Relaxed structures from a DFT study of Ru(EtCp)2 adsorbed on Si0.5Ge0.5(100)-(2×1), with one Cl on each dimer atom

They can include metastable forms and reference structures, such as a clean host or a free molecule. Learned potentials proposed many of the starting structures, and made any amorphous part.

A slab (C14Cl8Ge28H34RuSi28), relaxed in r2SCAN+rVV10 with the first 32 atoms held:
113
Lattice="11.0667 0 0 0 11.0667 0 0 0 35" pbc="T T F"
H 3.596 0.844 5.008
H 9.13 0.837 5.006
H 4.705 1.918 5.013
H 10.255 1.961 5.027
H 0.814 3.579 5.035
H 6.37 3.603 5.013
H 1.926 4.693 5.019
H 7.489 4.716 5.039
H 9.122 6.337 5.039
H 3.593 6.367 5
H 4.722 7.495 5.027
H 10.248 7.492 5.04
H 0.82 9.111 5.042
H 6.348 9.117 5.04
H 1.931 10.231 5.012
H 7.464 10.232 5.009
Ge 2.767 0 5.954
Ge 8.3 0 5.954
Si 0 2.767 5.954
Ge 5.533 2.767 5.954
Ge 2.767 5.533 5.954
Si 8.3 5.533 5.954
Si 0 8.3 5.954
Si 5.533 8.3 5.954
Si 1.383 1.383 7.337
Ge 6.917 1.383 7.337
Si 4.15 4.15 7.337
Ge 9.683 4.15 7.337
Si 1.383 6.917 7.337
Si 6.917 6.917 7.337
Ge 4.15 9.683 7.337
Ge 9.683 9.683 7.337
Si 2.724 2.805 8.668
Si 0.047 5.514 8.696
Ge 5.536 5.533 8.718
Ge 2.753 8.28 8.735
Si 8.258 8.302 8.683
Si 5.545 11.048 8.709
Ge 0.002 0.043 8.758
Ge 8.331 2.744 8.779
Ge 4.113 1.383 9.986
Ge 9.66 6.897 9.988
Si 1.366 4.129 10.121
Si 6.938 4.164 10.061
Si 1.403 9.702 10.059
Si 9.715 1.403 10.214
Ge 4.162 6.924 10.21
Ge 6.901 9.665 10.156
Ge 5.536 2.775 11.366
Si 8.281 5.54 11.376
Ge 11.057 8.319 11.365
Si 2.772 11.056 11.376
Si 0.033 2.771 11.563
Ge 2.728 5.495 11.593
Si 5.534 8.309 11.633
Ge 8.334 11.063 11.607
Si 1.435 1.301 12.817
Si 6.967 6.846 12.845
Ge 6.833 1.418 12.923
Ge 4.222 4.103 12.932
Ge 9.653 4.229 12.865
Ge 1.296 6.967 12.928
Si 9.771 9.632 12.883
Si 4.103 9.77 12.857
Si 5.017 0.451 14.131
Ge 3.271 2.186 14.105
Ge 7.764 3.319 14.138
Si 6.044 5.092 14.125
Ge 8.812 7.785 14.076
Ge 2.239 8.891 14.102
Si 0.472 10.618 14.067
Si 10.545 6.039 14.151
Cl 11.009 0.104 15.972
Cl 5.563 5.627 16.043
Cl 2.714 2.694 16.135
Cl 10.986 5.547 16.089
Cl 8.259 8.344 16.095
Cl 5.503 11.025 16.059
Cl 8.28 2.801 16.176
Cl 2.716 8.439 16.166
H 0.05 2.628 17.385
H 8.422 11.059 17.404
H 10.405 9.435 18.219
C 10.94 2.762 18.441
C 8.333 0.151 18.468
H 1.438 0.391 18.537
H 9.336 4.329 18.487
H 6.732 1.713 18.613
H 8.509 7.903 18.93
H 2.575 1.641 18.976
C 10.001 3.669 19.023
C 7.434 1.06 19.108
C 1.689 1.101 19.331
H 10.096 7.232 19.324
C 10.048 9.407 19.252
C 0.564 2.077 19.495
C 9.403 8.048 19.539
C 9.091 10.535 19.473
Ru 9.486 1.625 19.608
H 10.927 9.531 19.89
C 10.095 3.545 20.441
H 2.797 10.656 20.417
C 7.628 0.945 20.517
C 2.042 0.353 20.61
H 9.106 7.974 20.587
C 0.029 2.568 20.73
C 8.649 11.037 20.741
H 1.161 10.932 21.034
H 9.514 4.093 21.166
H 7.1 1.499 21.278
H 2.441 1.032 21.366
H 0.33 2.251 21.717
H 9.022 10.722 21.705

A slab (C14Cl8Ge28H34RuSi28), relaxed in r2SCAN+rVV10 with the first 32 atoms held:
113
Lattice="11.0667 0 0 0 11.0667 0 0 0 35" pbc="T T F"
H 3.596 0.844 5.008
H 9.13 0.837 5.006
H 4.705 1.918 5.013
H 10.255 1.961 5.027
H 0.814 3.579 5.035
H 6.37 3.603 5.013
H 1.926 4.693 5.019
H 7.489 4.716 5.039
H 9.122 6.337 5.039
H 3.593 6.367 5
H 4.722 7.495 5.027
H 10.248 7.492 5.04
H 0.82 9.111 5.042
H 6.348 9.117 5.04
H 1.931 10.231 5.012
H 7.464 10.232 5.009
Ge 2.767 0 5.954
Ge 8.3 0 5.954
Si 0 2.767 5.954
Ge 5.533 2.767 5.954
Ge 2.767 5.533 5.954
Si 8.3 5.533 5.954
Si 0 8.3 5.954
Si 5.533 8.3 5.954
Si 1.383 1.383 7.337
Ge 6.917 1.383 7.337
Si 4.15 4.15 7.337
Ge 9.683 4.15 7.337
Si 1.383 6.917 7.337
Si 6.917 6.917 7.337
Ge 4.15 9.683 7.337
Ge 9.683 9.683 7.337
Si 2.725 2.805 8.666
Si 0.046 5.514 8.698
Ge 5.536 5.533 8.715
Ge 2.753 8.281 8.736
Si 8.259 8.301 8.682
Si 5.547 11.047 8.71
Ge 0.002 0.043 8.756
Ge 8.332 2.743 8.78
Ge 4.113 1.383 9.984
Ge 9.659 6.898 9.989
Si 1.365 4.124 10.12
Si 6.937 4.165 10.058
Si 1.399 9.702 10.061
Si 9.716 1.397 10.215
Ge 4.164 6.922 10.207
Ge 6.906 9.664 10.157
Ge 5.539 2.773 11.362
Si 8.274 5.542 11.375
Ge 11.054 8.322 11.369
Si 2.768 11.059 11.375
Si 0.035 2.762 11.564
Ge 2.731 5.489 11.586
Si 5.539 8.305 11.629
Ge 8.34 11.058 11.615
Si 1.435 1.296 12.829
Si 4.106 9.769 12.84
Ge 6.832 1.414 12.922
Ge 4.219 4.094 12.926
Ge 9.649 4.225 12.852
Si 6.967 6.848 12.855
Ge 1.296 6.958 12.915
Si 9.773 9.627 12.903
Si 5.014 0.445 14.123
Ge 3.272 2.184 14.115
Ge 7.755 3.326 14.127
Si 6.031 5.093 14.123
Si 10.548 6.026 14.136
Ge 8.819 7.773 14.094
Ge 2.254 8.874 14.082
Si 0.487 10.602 14.082
Cl 0.013 0.052 16.01
Cl 5.538 5.609 16.044
Cl 5.507 10.996 16.043
Cl 2.734 2.721 16.142
Cl 11.01 5.489 16.058
Cl 8.299 8.284 16.134
Cl 2.785 8.388 16.125
Cl 8.264 2.845 16.174
H 0.022 2.857 17.192
H 2.592 5.621 17.315
H 0.648 7.326 18.042
C 0.063 2.825 18.268
C 2.638 5.474 18.383
H 4.168 3.85 18.6
H 1.619 1.264 18.664
H 9.593 4.334 18.883
C 0.905 1.976 19.048
C 3.477 4.538 19.063
C 0.969 7.362 19.085
C 10.344 3.609 19.166
H 1.555 8.285 19.184
C 1.877 6.202 19.355
Ru 1.391 4.057 19.496
H 10.211 8.314 19.759
H 10.198 6.547 19.874
C 10.817 7.438 19.995
C 0.635 2.238 20.425
C 10.691 3.252 20.509
C 3.237 4.677 20.463
C 2.254 5.698 20.641
H 0.036 7.505 21.047
H 3.716 4.112 21.248
H 1.116 1.756 21.262
H 9.734 4.811 21.576
H 1.87 6.044 21.589
C 10.039 3.775 21.75
H 9.112 3.211 21.919
H 0.788 4.214 22.842
C 10.91 3.691 22.997
H 0.073 2.655 23.253
H 10.405 4.137 23.855
